Relaxed structures from a DFT study of an O vacancy near the interface of HfO2/SiO2 on Si(001)

They can include metastable forms and reference structures, such as a clean host or a free molecule. Learned potentials proposed many of the starting structures, and made any amorphous part.

A periodic cell (H4Hf33O129Si122), relaxed in r2SCAN:
288
Lattice="10.8885 0 0 0 10.8885 0 1.0762 -0.3654 37.9438" pbc="T T T"
O 2.859 2.7 0.119
O 8.35 8.108 0.148
Si 7.212 6.924 0.158
Si 9.483 9.267 0.238
Si 4.03 3.828 0.291
Si 1.593 1.707 0.397
Si 1.99 7.018 0.363
Si 4.091 9.358 0.361
Si 7.508 1.757 0.549
Si 9.186 3.521 0.581
Si 0.239 8.126 1.52
Si 2.825 0.018 1.576
Si 5.671 2.743 1.632
Si 8.257 5.373 1.637
Si 5.663 8.112 1.579
Si 8.487 -0.011 1.694
Si 3.016 5.433 1.706
Si 0.104 2.728 1.838
Si 4.262 1.342 2.943
Si 9.739 6.756 2.909
Si 1.532 9.505 2.969
Si 7.022 9.501 2.957
Si 1.552 4.127 3.051
Si 6.934 4.101 3.087
Si 4.369 6.786 3.053
Si 9.783 1.263 3.173
Si 5.626 -0.03 4.318
Si 2.925 2.707 4.348
Si 8.39 8.127 4.311
Si 2.931 8.163 4.332
Si 8.348 2.697 4.389
Si 0.18 5.467 4.38
Si 5.649 5.446 4.479
Si 0.258 10.806 4.468
Si 6.976 1.33 5.715
Si 9.727 4.067 5.741
Si 1.56 6.819 5.717
Si 4.285 9.513 5.727
Si 9.724 9.461 5.748
Si 1.603 1.344 5.763
Si 4.254 4.059 5.756
Si 7.054 6.809 5.766
Si 2.952 -0.01 7.128
Si 8.357 -0.027 7.066
Si 0.21 2.706 7.1
Si 5.636 2.698 7.089
Si 2.901 5.447 7.085
Si 8.388 5.425 7.13
Si 0.205 8.131 7.117
Si 5.66 8.164 7.104
Si 9.71 1.335 8.44
Si 4.314 1.357 8.49
Si 1.56 4.093 8.459
Si 6.994 4.052 8.461
Si 4.285 6.784 8.454
Si 9.745 6.783 8.503
Si 1.565 9.502 8.464
Si 7.025 9.526 8.47
Si 5.692 0.003 9.841
Si 11.053 -0.044 9.798
Si 8.345 2.683 9.823
Si 2.954 2.762 9.808
Si 5.642 5.42 9.826
Si 2.947 8.156 9.827
Si 8.368 8.156 9.847
Si 11.097 5.421 9.858
Si 1.558 1.358 11.048
Si 4.315 4.084 11.249
Si 9.681 4.062 11.172
Si 1.583 6.8 11.196
Si 6.985 6.792 11.194
Si 4.349 9.515 11.173
Si 9.705 9.516 11.243
Si 7.025 1.338 11.264
Si 2.963 0.066 12.384
Si 11.06 2.635 12.414
Si 5.677 2.711 12.639
Si 8.335 5.44 12.557
Si 2.965 5.496 12.587
Si 5.678 8.16 12.609
Si 11.109 8.155 12.561
Si 8.33 -0.058 12.677
Si 1.528 4.023 13.695
Si 1.665 9.591 13.736
Si 4.276 1.297 13.915
Si 9.783 1.307 13.916
Si 9.731 6.798 13.916
Si 7.009 4.102 14.02
Si 4.252 6.903 14.036
Si 7.002 9.462 14.137
Si 2.624 2.505 15.058
Si 10.936 5.165 15.059
Si 0.557 0.171 15.157
Si 8.726 2.949 15.184
Si 3.277 8.762 15.214
Si 5.095 10.385 15.223
Si 5.849 5.752 15.305
Si 8.245 7.831 15.453
O 1.569 1.377 15.602
O 9.843 4.068 15.669
O 7.064 6.748 15.757
H 0.837 5.793 16.141
O 3.051 3.323 16.398
O 8.185 2.176 16.521
H 5.374 -0.069 16.622
O 11.201 10.242 16.563
O 5.11 5.411 16.719
O 2.496 8.655 16.687
O 8.913 8.09 16.943
Si 1.288 9.362 17.538
O 6.485 3.561 17.879
Si 7.864 2.722 18.012
Si 2.593 3.381 17.95
O 10.033 5.915 17.988
O 1.071 3.982 18.079
Si 5.317 4.652 18.122
Si 9.789 7.506 18.191
O 11.229 8.244 18.223
O 9.229 3.475 18.504
O 2.678 1.897 18.564
O 3.831 4.206 18.631
Si 10.505 4.5 18.648
O 1.961 10.264 18.703
O 7.443 1.523 18.988
O 5.947 5.574 19.298
Si 2.068 0.768 19.53
O 9.014 7.754 19.628
O 0.569 1.292 19.899
O 6.664 10.095 20.003
O 10.728 4.755 20.22
Si 7.532 0.568 20.274
O 9.129 0.278 20.452
Si 6.391 5.205 20.815
O 2.933 0.602 20.883
Si 10.393 1.053 21.066
O 7.837 4.551 21.091
Si 9.208 8.01 21.224
Hf 6.003 8.822 21.334
O 5.29 4.176 21.454
O 6.387 6.681 21.513
O 10.378 8.973 21.588
O 7.082 1.233 21.669
O 3.261 5.782 21.679
Hf 9.727 4.488 21.834
O 10.036 2.44 21.908
O 4.148 8.258 21.889
O 9.331 6.601 22.082
O 7.869 8.589 22.057
O 2.858 3.166 22.183
Si 3.896 4.389 22.209
O 1.553 7.717 22.17
O 11.044 0.302 22.35
Si 3.02 7.21 22.385
O 5.4 10.301 22.6
Hf 3.153 1.06 22.796
Hf 0.697 9.257 23.135
O 11.296 4.834 23.159
Hf 7.591 6.661 23.338
O 2.588 9.981 23.302
Hf 6.584 0.875 23.559
O 4.907 1.98 23.602
O 1.596 1.837 23.745
O 6.477 5.037 23.835
O 3.845 4.626 23.866
Hf 10.44 1.567 23.967
O 8.414 2.011 24.024
O 8.866 4.891 23.963
O 5.887 7.645 24.041
O 3.354 7.235 24.06
Hf 4.442 9.222 24.146
Hf 1.851 3.852 24.19
Hf 10.434 6.058 24.747
O 11.466 7.856 24.675
O 8.732 7.479 24.797
O 10.64 10.635 24.752
O 6.221 10.175 24.923
Hf 7.511 3.635 25.032
Hf 5.046 5.953 24.997
O 3.719 0.361 25.077
O 11.004 3.094 25.275
O 1.384 5.506 25.478
O 6.587 1.701 25.566
Hf 4.547 2.226 25.739
O 2.721 3.036 25.916
O 5.593 4.041 25.944
Hf 2.16 7.343 26.024
O 3.721 8.796 26.048
O 6.699 6.309 26.339
O 3.763 6.047 26.52
O 8.608 9.806 26.538
O 9.795 6.026 26.622
Hf 6.823 -0.211 26.787
Hf 8.303 7.62 26.796
Hf 10.527 10.457 26.808
O 1.463 0.804 26.872
O 7.999 3.788 26.927
O 1.286 9.15 26.885
Hf 3.027 10.5 26.922
O 9.93 1.487 27.072
Hf 0.94 2.742 27.177
O 4.698 0.917 27.372
O 6.515 8.849 27.594
Hf 6.515 4.949 27.904
O 9.978 7.976 28.035
O 1.945 6.926 28.082
O 7.269 1.175 28.218
O 10.395 3.952 28.229
O 2.248 3.812 28.338
Hf 8.881 2.534 28.415
O 4.915 3.695 28.466
Hf 3.38 5.495 28.505
O 8.027 6.207 28.559
Hf 9.959 5.892 28.766
O 5.221 6.417 28.863
O 2.793 9.736 28.883
O 10.624 10.36 28.893
Hf 0.844 8.543 28.99
Hf 5.602 1.916 29.232
O 0.927 1.898 29.361
O 7.306 3.523 29.441
Hf 5.768 8.348 29.421
O 5.418 10.515 29.688
O 3.735 1.539 29.921
O 11.077 6.971 30.128
Hf 2.353 2.997 30.224
O 9.288 1.922 30.303
O 2.911 5.136 30.395
O 7.354 8.16 30.431
Hf 3.613 10.387 30.543
Hf 10.902 0.524 30.599
O 9.527 4.706 30.782
O 4.425 8.503 30.934
O 0.945 9.396 30.895
O 5.847 2.573 31.266
Hf 7.92 3.308 31.44
O 1.948 0.892 31.612
O 1.042 3.723 31.673
Si 10.57 4.545 31.999
Si 7.719 8.421 31.984
O 3.491 3.415 32.099
O 9.197 7.895 32.218
Hf 11.181 7.908 32.151
O 9.889 0.12 32.289
O 7.137 4.963 32.268
O 2.414 7.241 32.274
O 7.468 9.986 32.289
Si 4.824 2.64 32.539
Hf 2.501 5.216 32.471
O 7.817 1.742 32.633
O 11.246 5.858 32.64
O 3.209 9.87 32.725
Si 8.409 0.275 32.916
O 4.259 1.15 32.896
O 6.556 7.627 32.878
Si 2.744 0.51 33.004
O 4.761 5.991 33.027
Hf 4.063 7.98 33.001
O 9.757 3.665 33.13
Si 6.403 5.985 33.255
O 5.433 3.342 33.877
O 11.219 8.75 33.942
O 1.905 0.826 34.309
O 2.43 5.215 34.426
O 8.245 0.08 34.535
O 7.128 5.907 34.737
Si 9.958 3.483 34.788
O 3.396 7.639 34.849
O 11.494 2.926 35.095
O 8.773 2.518 35.279
O 3.474 2.565 35.346
O 9.264 7.505 35.254
Si 1.938 1.988 35.45
Si 5.102 2.809 35.395
O 9.582 4.93 35.41
Si 10.767 8.17 35.368
O 6.183 1.577 35.531
Si 2.428 6.461 35.453
Si 7.797 1.245 35.559
Si 8.478 6.132 35.668
O 11.81 6.991 35.742
O 5.446 3.813 36.639
O 10.838 9.261 36.598
O 1.847 1.266 36.898
O 2.844 5.855 36.905
O 8.142 0.747 37.047
H 5.773 9.575 37.075
H 10.77 3.527 37.193
O 4.073 7.858 37.854

A periodic cell (H4Hf33O129Si122), relaxed in r2SCAN:
288
Lattice="10.8885 0 0 0 10.8885 0 1.0762 -0.3654 37.9438" pbc="T T T"
O 8.297 8.093 0.008
O 2.887 2.731 0.118
Si 7.07 6.912 0.139
Si 9.416 9.229 0.237
Si 4.07 3.855 0.29
Si 2.041 7.051 0.386
Si 1.664 1.706 0.484
Si 4.171 9.357 0.463
Si 7.55 1.779 0.603
Si 9.183 3.598 0.631
Si 0.231 8.132 1.51
Si 2.882 0.026 1.647
Si 8.501 -0.017 1.729
Si 5.7 2.773 1.654
Si 3.067 5.463 1.725
Si 8.226 5.475 1.68
Si 5.742 8.131 1.713
Si 0.125 2.767 1.849
Si 9.76 6.766 2.946
Si 4.302 1.38 2.992
Si 1.534 9.511 2.983
Si 6.973 4.131 3.114
Si 1.586 4.158 3.066
Si 4.392 6.82 3.111
Si 7.035 9.554 3.052
Si 9.812 1.281 3.183
Si 5.66 0.029 4.387
Si 2.95 2.741 4.378
Si 8.369 2.709 4.408
Si 0.22 5.5 4.407
Si 2.929 8.176 4.365
Si 8.425 8.156 4.351
Si 5.672 5.459 4.513
Si 0.279 10.825 4.487
Si 9.754 4.091 5.75
Si 4.298 9.54 5.746
Si 1.627 1.367 5.781
Si 7.008 1.374 5.774
Si 4.277 4.085 5.794
Si 1.58 6.842 5.765
Si 7.078 6.831 5.789
Si 9.75 9.489 5.785
Si 8.383 -0.002 7.102
Si 0.23 2.729 7.117
Si 5.658 2.734 7.133
Si 8.413 5.446 7.148
Si 2.927 5.473 7.121
Si 5.678 8.188 7.121
Si 2.972 0.014 7.152
Si 0.224 8.158 7.154
Si 4.335 1.379 8.515
Si 9.735 1.362 8.467
Si 1.58 4.114 8.479
Si 7.018 4.087 8.492
Si 4.31 6.81 8.482
Si 9.761 6.807 8.527
Si 1.587 9.528 8.493
Si 7.043 9.547 8.49
Si 11.075 -0.018 9.824
Si 8.365 2.708 9.845
Si 2.972 2.784 9.828
Si 5.712 0.024 9.862
Si 11.117 5.444 9.876
Si 5.666 5.45 9.856
Si 2.968 8.18 9.852
Si 8.383 8.179 9.868
Si 1.58 1.383 11.071
Si 9.701 4.087 11.189
Si 1.601 6.822 11.215
Si 7.004 6.823 11.219
Si 4.368 9.539 11.195
Si 7.044 1.36 11.282
Si 4.333 4.107 11.266
Si 9.721 9.539 11.261
Si 2.983 0.089 12.404
Si 11.078 2.66 12.429
Si 2.981 5.516 12.604
Si 8.357 5.469 12.569
Si 5.694 8.186 12.632
Si 11.125 8.177 12.578
Si 8.346 -0.035 12.695
Si 5.692 2.731 12.653
Si 1.542 4.045 13.714
Si 1.682 9.611 13.751
Si 4.295 1.317 13.935
Si 9.801 1.332 13.927
Si 9.746 6.821 13.936
Si 7.03 4.128 14.02
Si 4.267 6.921 14.05
Si 7.013 9.489 14.157
Si 2.635 2.519 15.066
Si 10.951 5.188 15.076
Si 0.572 0.193 15.166
Si 8.745 2.982 15.18
Si 3.292 8.776 15.226
Si 5.106 10.405 15.248
Si 5.868 5.769 15.308
Si 8.246 7.853 15.459
O 1.584 1.393 15.633
O 9.859 4.091 15.701
O 7.071 6.768 15.789
H 0.848 5.813 16.166
O 3.064 3.34 16.412
O 8.178 2.211 16.514
O 11.204 10.256 16.574
H 5.377 -0.055 16.652
O 5.131 5.398 16.723
O 2.501 8.656 16.703
O 8.911 8.116 16.959
Si 1.29 9.366 17.534
O 6.472 3.542 17.947
Si 7.867 2.725 18.007
Si 2.592 3.397 17.951
O 10.023 5.93 18.006
O 1.069 3.992 18.09
Si 5.312 4.653 18.127
Si 9.789 7.524 18.19
O 11.229 8.257 18.242
O 9.223 3.483 18.524
O 2.673 1.916 18.578
O 3.823 4.224 18.648
Si 10.5 4.509 18.64
O 1.961 10.266 18.709
O 7.488 1.488 18.957
O 5.937 5.587 19.305
Si 2.057 0.775 19.515
O 9.011 7.764 19.637
O 11.442 1.293 19.893
O 6.671 10.083 19.993
O 10.723 4.76 20.221
Si 7.531 0.563 20.257
O 9.118 0.268 20.507
Si 6.373 5.195 20.812
O 2.915 0.605 20.877
Si 10.396 1.053 21.071
O 7.821 4.549 21.109
Si 9.191 8.01 21.227
Hf 5.99 8.803 21.297
O 5.27 4.163 21.449
O 6.364 6.669 21.52
O 7.039 1.251 21.63
O 10.344 8.982 21.626
O 3.239 5.771 21.672
Hf 9.719 4.49 21.819
O 10.04 2.438 21.923
O 4.139 8.244 21.921
O 9.321 6.601 22.089
O 7.84 8.576 22.058
O 2.817 3.163 22.176
Si 3.87 4.374 22.192
O 1.536 7.711 22.165
O 11.073 0.31 22.352
Si 2.998 7.193 22.383
O 5.385 10.283 22.562
Hf 3.114 1.054 22.779
Hf 0.687 9.249 23.14
O 11.286 4.841 23.164
Hf 7.575 6.653 23.328
O 2.578 9.972 23.298
Hf 6.548 0.871 23.507
O 4.868 1.97 23.574
O 1.584 1.842 23.777
O 6.458 5.03 23.809
O 3.826 4.606 23.857
Hf 10.426 1.562 23.963
O 8.394 1.982 24.004
O 8.851 4.881 23.964
O 3.33 7.207 24.061
O 5.871 7.626 24.053
Hf 4.429 9.198 24.11
Hf 1.834 3.852 24.187
Hf 10.421 6.046 24.746
O 11.459 7.84 24.679
O 10.634 10.623 24.749
O 8.725 7.456 24.805
O 6.21 10.16 24.866
Hf 7.485 3.618 24.983
Hf 5.027 5.938 24.978
O 3.687 0.366 25.072
O 10.979 3.103 25.276
O 6.548 1.684 25.53
O 1.367 5.492 25.497
Hf 4.518 2.223 25.717
O 2.693 3.051 25.949
O 5.58 4.034 25.905
Hf 2.148 7.325 26.032
O 3.688 8.793 26.023
O 6.7 6.292 26.328
O 3.762 6.039 26.523
O 9.794 6.02 26.637
O 8.611 9.739 26.555
Hf 6.827 -0.247 26.715
Hf 8.306 7.563 26.798
Hf 10.521 10.438 26.797
O 1.44 0.809 26.926
O 7.979 3.768 26.875
O 1.254 9.121 26.893
Hf 3.007 10.497 26.9
O 9.906 1.464 27.015
Hf 0.91 2.753 27.162
O 4.656 0.908 27.349
O 6.424 8.848 27.52
Hf 6.488 4.921 27.871
O 1.941 6.901 28.112
O 9.966 7.909 28.114
O 7.219 1.129 28.156
O 10.336 3.917 28.206
Hf 8.821 2.491 28.328
O 4.866 3.675 28.374
O 2.157 3.827 28.41
Hf 3.386 5.446 28.499
O 8.021 6.142 28.572
Hf 9.947 5.845 28.804
O 5.23 6.406 28.832
O 2.742 9.737 28.868
O 10.606 10.34 28.879
Hf 11.709 8.502 28.999
Hf 5.536 1.879 29.158
Hf 5.707 8.357 29.339
O 7.235 3.451 29.35
O 11.703 1.96 29.488
O 5.351 10.533 29.655
O 3.633 1.561 29.86
O 9.161 1.844 30.233
O 11.079 6.912 30.221
Hf 2.289 3.014 30.297
O 7.366 8.342 30.265
O 3.166 5.032 30.422
Hf 3.564 10.411 30.508
Hf 10.827 0.5 30.598
O 9.538 4.61 30.795
O 4.349 8.483 30.852
O 0.901 9.4 30.895
O 5.819 2.431 31.201
Hf 7.896 3.212 31.317
O 1.878 0.915 31.666
O 1.13 4.257 31.774
O 6.989 4.957 31.789
Si 7.677 8.593 31.828
O 3.474 3.208 32.138
Si 10.481 4.604 32.106
O 9.179 8.177 32.112
Hf 11.156 7.961 32.152
O 7.343 10.11 32.242
O 9.818 0.165 32.286
O 2.34 7.098 32.296
Si 4.859 2.456 32.521
Hf 2.939 5.142 32.533
O 6.524 7.665 32.619
O 3.093 9.786 32.634
O 7.765 1.799 32.68
O 4.276 0.96 32.825
Si 8.345 0.323 32.934
Si 6.53 6.008 32.884
Hf 4.012 8 32.918
Si 2.708 0.432 33.007
O 4.856 5.956 32.953
O 10.294 5.991 33.007
O 9.908 3.424 33.088
O 5.443 3.234 33.824
O 11.362 8.848 33.9
O 7.669 5.853 34.058
O 1.995 0.638 34.391
O 2.41 5.228 34.408
Si 9.242 6.065 34.428
O 8.244 0.053 34.536
Si 10.117 3.294 34.767
O 3.512 7.595 34.767
O 11.619 2.741 35.097
O 9.491 7.504 35.056
O 9.874 4.827 35.244
O 3.541 2.45 35.309
O 8.867 2.452 35.284
Si 5.156 2.756 35.398
Si 10.916 8.287 35.354
O 6.253 1.552 35.532
Si 2.043 1.825 35.516
Si 2.517 6.47 35.458
Si 7.857 1.208 35.61
O 1.063 7.108 35.715
O 5.455 3.799 36.6
O 10.846 9.319 36.596
O 2.94 5.886 36.894
O 1.954 1.147 36.961
O 8.204 0.736 37.088
H 10.743 3.539 37.207
H 5.856 9.589 37.182
O 4.123 7.895 37.891

A periodic cell (H4Hf33O129Si122, charge +1, net moment 1 μB), relaxed in r2SCAN:
288
Lattice="10.8885 0 0 0 10.8885 0 1.0762 -0.3654 37.9438" pbc="T T T"
O 2.867 2.733 0.115
O 8.452 8.006 0.1
Si 9.525 9.254 0.238
Si 4.097 3.805 0.278
Si 2.139 7.042 0.377
Si 1.689 1.659 0.456
Si 9.198 3.301 0.467
Si 4.33 9.308 0.477
Si 7.515 1.594 0.559
Si 7.611 4.835 1.003
Si 7.847 7.053 1.302
Si 0.359 8.217 1.498
Si 2.963 -0.006 1.631
Si 5.696 2.679 1.623
Si 3.11 5.436 1.717
Si 0.14 2.722 1.84
Si 8.508 10.804 1.778
Si 5.842 8.166 1.927
Si 9.688 7.051 2.925
Si 4.262 1.397 3.007
Si 1.538 4.205 3.029
Si 1.595 9.559 3.002
Si 6.949 4.055 3.08
Si 9.806 1.281 3.192
Si 4.389 6.799 3.155
Si 7.039 9.665 3.23
Si 10.987 5.56 4.308
Si 8.376 2.722 4.412
Si 2.915 2.801 4.368
Si 2.939 8.198 4.389
Si 0.304 -0.024 4.5
Si 5.606 0.125 4.47
Si 5.715 5.456 4.5
Si 8.447 8.3 4.505
Si 9.735 4.133 5.737
Si 1.515 6.867 5.715
Si 1.631 1.416 5.792
Si 7 1.441 5.815
Si 4.282 4.116 5.785
Si 7.091 6.853 5.808
Si 4.29 9.564 5.787
Si 9.795 9.594 5.883
Si 0.227 2.78 7.114
Si 2.899 5.511 7.083
Si 5.681 8.21 7.137
Si 2.963 0.05 7.173
Si 8.38 0.076 7.152
Si 5.645 2.786 7.163
Si 8.413 5.473 7.168
Si 0.239 8.189 7.183
Si 4.331 1.412 8.532
Si 9.732 1.435 8.496
Si 7.008 4.133 8.517
Si 1.581 4.155 8.476
Si 4.282 6.846 8.473
Si 9.761 6.839 8.54
Si 1.588 9.566 8.519
Si 7.044 9.581 8.502
Si 11.064 0.024 9.834
Si 2.966 2.822 9.832
Si 5.709 0.055 9.874
Si 8.355 2.76 9.873
Si 5.643 5.495 9.86
Si 11.119 5.477 9.883
Si 2.968 8.218 9.868
Si 8.382 8.214 9.878
Si 1.575 1.42 11.077
Si 9.7 4.131 11.205
Si 1.597 6.856 11.224
Si 6.992 6.862 11.222
Si 4.37 9.571 11.209
Si 7.039 1.392 11.294
Si 4.324 4.141 11.274
Si 9.714 9.576 11.271
Si 2.979 0.124 12.407
Si 11.072 2.693 12.437
Si 2.974 5.547 12.613
Si 8.349 5.509 12.575
Si 5.692 8.22 12.645
Si 11.119 8.211 12.583
Si 8.338 -0.005 12.707
Si 5.684 2.762 12.66
Si 1.536 4.075 13.721
Si 1.68 9.643 13.75
Si 4.289 1.346 13.941
Si 9.798 1.361 13.931
Si 9.738 6.857 13.942
Si 7.025 4.159 14.021
Si 4.263 6.949 14.055
Si 7.008 9.521 14.172
Si 2.628 2.546 15.072
Si 10.943 5.22 15.08
Si 0.566 0.216 15.17
Si 8.738 3.009 15.182
Si 3.285 8.801 15.226
Si 5.862 5.792 15.314
Si 5.097 10.434 15.256
Si 8.24 7.881 15.47
O 1.576 1.419 15.631
O 9.851 4.121 15.695
O 7.064 6.795 15.783
H 0.843 5.848 16.165
O 3.061 3.366 16.411
O 8.167 2.23 16.504
O 11.196 10.269 16.567
H 5.366 -0.021 16.659
O 5.128 5.412 16.723
O 2.486 8.663 16.689
O 8.905 8.135 16.965
Si 1.28 9.377 17.53
O 6.452 3.538 17.94
Si 7.855 2.731 18.004
Si 2.584 3.414 17.952
O 10.019 5.94 17.994
O 1.057 4.001 18.076
Si 5.304 4.66 18.127
Si 9.783 7.532 18.194
O 11.221 8.271 18.239
O 9.21 3.496 18.512
O 2.673 1.93 18.568
O 3.812 4.244 18.647
Si 10.49 4.518 18.633
O 1.965 10.279 18.691
O 7.486 1.486 18.945
O 5.942 5.589 19.299
Si 2.06 0.784 19.504
O 9.003 7.761 19.637
O 11.444 1.297 19.88
O 6.675 10.074 19.978
Si 7.535 0.554 20.242
O 10.718 4.765 20.213
O 9.123 0.261 20.483
Si 6.375 5.188 20.806
O 2.922 0.602 20.86
Si 10.398 1.046 21.056
O 7.821 4.54 21.099
Si 9.186 8.003 21.228
Hf 5.991 8.794 21.282
O 5.271 4.152 21.435
O 6.365 6.66 21.517
O 7.045 1.238 21.618
O 10.341 8.974 21.619
O 3.24 5.758 21.662
Hf 9.716 4.48 21.811
O 10.04 2.429 21.911
O 4.144 8.23 21.921
O 9.318 6.592 22.086
O 7.835 8.57 22.055
O 2.818 3.151 22.163
Si 3.871 4.361 22.18
O 1.539 7.701 22.152
O 11.078 0.301 22.334
Si 2.999 7.179 22.374
O 5.385 10.271 22.549
Hf 3.117 1.041 22.764
Hf 0.69 9.237 23.127
O 11.288 4.83 23.153
Hf 7.571 6.639 23.324
O 2.581 9.962 23.284
Hf 6.551 0.855 23.493
O 4.869 1.954 23.564
O 1.588 1.827 23.766
O 3.829 4.59 23.846
O 6.458 5.012 23.802
Hf 10.429 1.549 23.944
O 8.396 1.967 23.994
O 8.852 4.866 23.955
O 3.328 7.19 24.054
O 5.87 7.607 24.054
Hf 4.431 9.181 24.097
Hf 1.836 3.838 24.171
Hf 10.424 6.032 24.731
O 11.462 7.825 24.668
O 10.64 10.61 24.734
O 8.726 7.44 24.798
O 6.214 10.141 24.851
Hf 7.489 3.601 24.971
Hf 5.025 5.919 24.971
O 3.69 0.346 25.065
O 10.981 3.087 25.261
O 6.549 1.664 25.519
O 1.368 5.475 25.486
Hf 4.52 2.205 25.702
O 2.695 3.035 25.936
O 5.583 4.014 25.9
Hf 2.149 7.307 26.019
O 3.691 8.773 26.015
O 6.703 6.27 26.321
O 3.761 6.018 26.519
O 8.62 9.721 26.542
O 9.797 6 26.626
Hf 6.835 10.62 26.697
Hf 8.306 7.543 26.785
Hf 10.527 10.421 26.777
O 1.444 0.791 26.919
O 7.982 3.743 26.867
O 1.255 9.1 26.885
Hf 3.012 10.479 26.887
O 9.912 1.446 27.003
Hf 0.913 2.736 27.139
O 4.656 0.893 27.34
O 6.438 8.822 27.504
Hf 6.488 4.895 27.856
O 7.222 1.106 28.142
O 1.933 6.875 28.105
O 9.965 7.884 28.11
O 10.34 3.892 28.197
Hf 8.824 2.468 28.314
O 4.865 3.652 28.37
O 2.16 3.798 28.405
Hf 3.382 5.423 28.489
O 8.023 6.107 28.562
Hf 9.948 5.82 28.782
O 5.227 6.378 28.822
O 2.739 9.711 28.86
O 10.611 10.318 28.866
Hf 11.707 8.479 28.983
Hf 5.538 1.857 29.137
O 7.233 3.42 29.342
Hf 5.715 8.323 29.315
O 11.701 1.938 29.493
O 5.357 10.497 29.634
O 3.639 1.531 29.857
O 9.156 1.808 30.223
O 11.073 6.883 30.22
Hf 2.295 2.983 30.286
O 7.369 8.275 30.252
O 3.158 5.009 30.422
Hf 3.575 10.382 30.486
Hf 10.825 0.473 30.582
O 9.537 4.565 30.792
O 4.358 8.447 30.835
O 0.89 9.369 30.888
O 5.821 2.402 31.191
Hf 7.892 3.17 31.301
O 1.881 0.885 31.664
O 1.13 4.214 31.784
O 7.004 4.918 31.805
Si 7.673 8.542 31.81
O 3.479 3.182 32.14
Si 10.477 4.549 32.099
Hf 11.15 7.923 32.122
O 9.168 8.121 32.127
O 7.336 10.067 32.193
O 9.814 0.12 32.273
O 2.339 7.069 32.288
Si 4.864 2.425 32.509
Hf 2.929 5.111 32.525
O 6.517 7.627 32.617
O 3.104 9.753 32.613
O 7.759 1.755 32.675
O 4.284 0.933 32.828
Si 8.334 0.273 32.897
Si 6.526 5.97 32.887
Hf 4.023 7.968 32.881
Si 2.719 0.395 32.99
O 4.853 5.915 32.955
O 10.289 5.932 33.014
O 9.899 3.368 33.081
O 5.455 3.199 33.817
O 11.337 8.783 33.898
O 7.656 5.827 34.081
O 2.022 0.581 34.389
O 2.409 5.231 34.414
Si 9.248 6 34.407
O 8.212 -0.03 34.496
Si 10.113 3.22 34.749
O 3.53 7.601 34.755
O 11.637 2.695 35.051
O 9.499 7.408 35.111
O 9.83 4.745 35.248
O 8.898 2.337 35.297
O 3.552 2.419 35.314
Si 5.168 2.719 35.38
Si 2.542 6.479 35.446
Si 10.907 8.235 35.351
O 6.254 1.507 35.531
Si 2.056 1.783 35.489
Si 7.847 1.114 35.58
O 1.097 7.116 35.772
O 5.477 3.758 36.593
O 10.797 9.298 36.58
O 1.961 1.112 36.948
O 3.005 5.911 36.884
O 8.148 0.57 37.054
H 10.777 3.221 37.06
H 6.046 9.524 37.212
O 4.3 7.836 37.922
